Relaxed surfaces of SnOCa3 (Pm-3m)

Miller indices refer to the conventional cell with roughly a = 4.8 Å. A slab's termination, or an adsorbate's site, needn't be the most stable one. Unless it was free, the lattice is the bulk crystal's, which may come from another functional.

A (100) slab with Ca2O beyond the crystal's formula (8 Ca, 3 O and 2 Sn atoms, net moment 1.9 μB), relaxed in r2SCAN+rVV10:
13
Lattice="4.7979 0 0 0 4.7979 0 0 0 24.6159" pbc="T T F"
Ca 2.399 0 7.486
Ca 0 2.399 7.486
O 2.399 2.399 7.615
Sn 0 0 9.884
Ca 2.399 2.399 9.907
Ca 2.399 0 12.308
Ca 0 2.399 12.308
O 2.399 2.399 12.308
Sn 0 0 14.732
Ca 2.399 2.399 14.709
O 2.399 2.399 17.001
Ca 2.399 0 17.13
Ca 0 2.399 17.13

A (100) slab (18 Ca, 6 O and 6 Sn atoms, net moment 0.3 μB), relaxed in r2SCAN+rVV10:
30
Lattice="4.7979 0 0 0 9.5959 0 0 0 29.4138" pbc="T T F"
Ca 2.399 0.239 7.71
O 2.399 2.348 7.657
Ca 0 2.853 7.659
Sn 0 9.58 9.789
Ca 2.399 2.69 9.915
Ca 2.399 6.928 9.868
Sn 0 4.821 10.112
Ca 2.399 0.002 12.14
Ca 0 2.403 12.328
O 2.399 2.374 12.343
Ca 0 7.192 12.286
O 2.399 7.219 12.278
Ca 2.399 4.8 12.448
Sn 0 0 14.707
Ca 2.399 2.29 14.718
Sn 0 4.798 14.707
Ca 2.399 7.305 14.696
Ca 2.399 4.796 16.966
Ca 0 2.404 17.128
O 2.399 2.377 17.136
Ca 0 7.192 17.086
O 2.399 7.222 17.071
Ca 2.399 9.594 17.274
Sn 0 4.775 19.301
Ca 2.399 2.668 19.546
Ca 2.399 6.906 19.499
Sn 0 0.016 19.625
Ca 2.399 9.357 21.704
Ca 0 6.743 21.755
O 2.399 7.248 21.757

A (100) slab with CaSn beyond the crystal's formula (7 Ca, 2 O and 3 Sn atoms, net moment 1.3 μB), relaxed in r2SCAN+rVV10:
12
Lattice="4.7979 0 0 0 4.7979 0 0 0 24.6159" pbc="T T F"
Ca 2.399 2.399 7.426
Sn 0 0 7.704
Ca 2.399 0 9.908
Ca 0 2.399 9.908
O 2.399 2.399 9.914
Sn 0 0 12.308
Ca 2.399 2.399 12.308
Ca 2.399 0 14.708
Ca 0 2.399 14.708
O 2.399 2.399 14.702
Sn 0 0 16.911
Ca 2.399 2.399 17.19

A (100) slab with Ca4 beyond the crystal's formula (16 Ca, 4 O and 4 Sn atoms, net moment 4 μB), relaxed in r2SCAN+rVV10:
24
Lattice="4.7979 0 0 0 9.5959 0 0 0 24.6159" pbc="T T F"
Ca 0 7.197 7.221
Ca 2.399 0.152 7.382
Ca 2.399 4.646 7.382
Ca 0 2.399 7.549
O 2.399 2.399 7.629
Ca 2.399 2.399 9.937
Sn 0 4.819 9.853
Ca 2.399 7.197 9.93
Sn 0 9.574 9.853
Ca 2.399 0 12.308
Ca 0 2.399 12.315
O 2.399 2.399 12.324
Ca 2.399 4.798 12.308
Ca 0 7.197 12.301
O 2.399 7.197 12.292
Ca 2.399 2.399 14.686
Ca 2.399 7.197 14.679
Sn 0 0.021 14.763
Sn 0 4.776 14.763
O 2.399 7.197 16.987
Ca 0 7.197 17.067
Ca 2.399 4.95 17.234
Ca 2.399 9.443 17.234
Ca 0 2.399 17.395

A (100) slab with Ca14Sn4 beyond the crystal's formula (20 Ca, 2 O and 6 Sn atoms), relaxed in r2SCAN+rVV10:
28
Lattice="4.7979 0 0 0 9.5959 0 0 0 29.4138" pbc="T T F"
Ca 2.399 2.06 6.831
Ca 2.399 7.536 6.831
Sn 0 0 7.426
Ca 0 2.344 9.726
Ca 2.399 4.798 9.711
Ca 0 7.252 9.726
Ca 2.399 0 9.763
Sn 0 4.798 12.207
Sn 0 0 12.26
Ca 2.399 2.405 12.355
Ca 2.399 7.19 12.355
Ca 2.399 0 14.707
Ca 0 2.393 14.707
O 2.399 2.408 14.707
Ca 2.399 4.798 14.707
Ca 0 7.203 14.707
O 2.399 7.187 14.707
Ca 2.399 2.405 17.059
Ca 2.399 7.19 17.059
Sn 0 0 17.154
Sn 0 4.798 17.207
Ca 2.399 0 19.651
Ca 0 2.344 19.688
Ca 2.399 4.798 19.703
Ca 0 7.252 19.688
Sn 0 0 21.988
Ca 2.399 2.06 22.583
Ca 2.399 7.536 22.583

A (100) slab with Ca2 beyond the crystal's formula (14 Ca, 4 O and 4 Sn atoms), relaxed in r2SCAN+rVV10:
22
Lattice="4.7979 0 0 0 9.5959 0 0 0 24.6159" pbc="T T F"
Ca 2.399 2.081 7.368
Ca 2.399 7.515 7.368
Sn 0 0 7.664
Ca 2.399 4.798 9.847
Ca 0 2.351 9.902
O 2.399 2.427 9.858
Ca 0 7.245 9.902
O 2.399 7.169 9.858
Ca 2.399 0 9.993
Sn 0 0 12.308
Ca 2.399 2.455 12.308
Sn 0 4.798 12.308
Ca 2.399 7.141 12.308
Ca 2.399 0 14.623
Ca 0 2.351 14.714
Ca 0 7.245 14.714
O 2.399 2.427 14.758
Ca 2.399 4.798 14.769
O 2.399 7.169 14.758
Sn 0 0 16.952
Ca 2.399 2.081 17.248
Ca 2.399 7.515 17.248

A (100) slab with Ca6Sn2 beyond the crystal's formula (18 Ca, 4 O and 6 Sn atoms), relaxed in r2SCAN+rVV10:
28
Lattice="4.7979 0 0 0 9.5959 0 0 0 29.4138" pbc="T T F"
Ca 0 3.236 7.421
Ca 2.399 0.2 7.599
Sn 0 0.035 9.725
Ca 2.399 6.931 9.852
Ca 2.399 2.649 9.969
Sn 0 4.809 10.112
Ca 2.399 9.586 12.138
Ca 0 2.388 12.335
O 2.399 2.37 12.321
Ca 0 7.201 12.296
O 2.399 7.22 12.267
Ca 2.399 4.808 12.455
Sn 0 0 14.707
Ca 2.399 2.281 14.715
Sn 0 4.798 14.707
Ca 2.399 7.315 14.699
Ca 2.399 4.788 16.959
Ca 0 2.395 17.118
O 2.399 2.376 17.147
Ca 0 7.207 17.078
O 2.399 7.226 17.093
Ca 2.399 0.01 17.276
Sn 0 4.787 19.302
Ca 2.399 6.947 19.445
Ca 2.399 2.665 19.562
Sn 0 9.561 19.688
Ca 2.399 9.396 21.815
Ca 0 6.36 21.993

A (100) slab with Ca2 beyond the crystal's formula (14 Ca, 4 O and 4 Sn atoms), relaxed in r2SCAN+rVV10:
22
Lattice="6.7853 0 0 0 6.7853 0 0 0 24.6159" pbc="T T F"
Ca 4.663 1.699 7.39
Ca 1.693 5.515 7.39
O 3.487 6.691 7.657
Ca 5.014 5.164 7.812
Ca 3.209 0.183 9.937
Ca 0.205 3.187 9.883
Sn 3.41 3.435 9.895
Sn 6.743 6.768 9.895
Ca 5.092 5.086 12.107
O 3.393 0 12.308
Ca 5.091 1.698 12.308
O 0 3.393 12.308
Ca 1.695 5.087 12.308
Ca 1.694 1.699 12.508
Sn 0.042 0.017 14.721
Sn 3.375 3.351 14.721
Ca 6.58 3.598 14.733
Ca 3.576 6.602 14.678
Ca 1.771 1.621 16.803
O 3.299 0.094 16.959
Ca 5.092 1.27 17.226
Ca 2.122 5.086 17.226

A (100) slab with Ca4Sn2 beyond the crystal's formula (16 Ca, 4 O and 6 Sn atoms, net moment 0.3 μB), relaxed in r2SCAN+rVV10:
26
Lattice="4.7979 0 0 0 9.5959 0 0 0 29.4138" pbc="T T F"
Ca 2.399 0 7.686
Sn 0 0 9.722
Ca 2.399 2.748 9.901
Ca 2.399 6.848 9.901
Sn 0 4.798 10.222
Ca 2.399 0 12.093
Ca 0 2.384 12.32
O 2.399 2.359 12.298
Ca 0 7.211 12.32
O 2.399 7.237 12.298
Ca 2.399 4.798 12.483
Sn 0 0 14.707
Ca 2.399 2.251 14.707
Sn 0 4.798 14.707
Ca 2.399 7.345 14.707
Ca 2.399 4.798 16.931
Ca 0 2.384 17.094
O 2.399 2.359 17.116
Ca 0 7.211 17.094
O 2.399 7.237 17.116
Ca 2.399 0 17.321
Sn 0 4.798 19.191
Ca 2.399 2.748 19.513
Ca 2.399 6.848 19.513
Sn 0 0 19.692
Ca 2.399 0 21.728
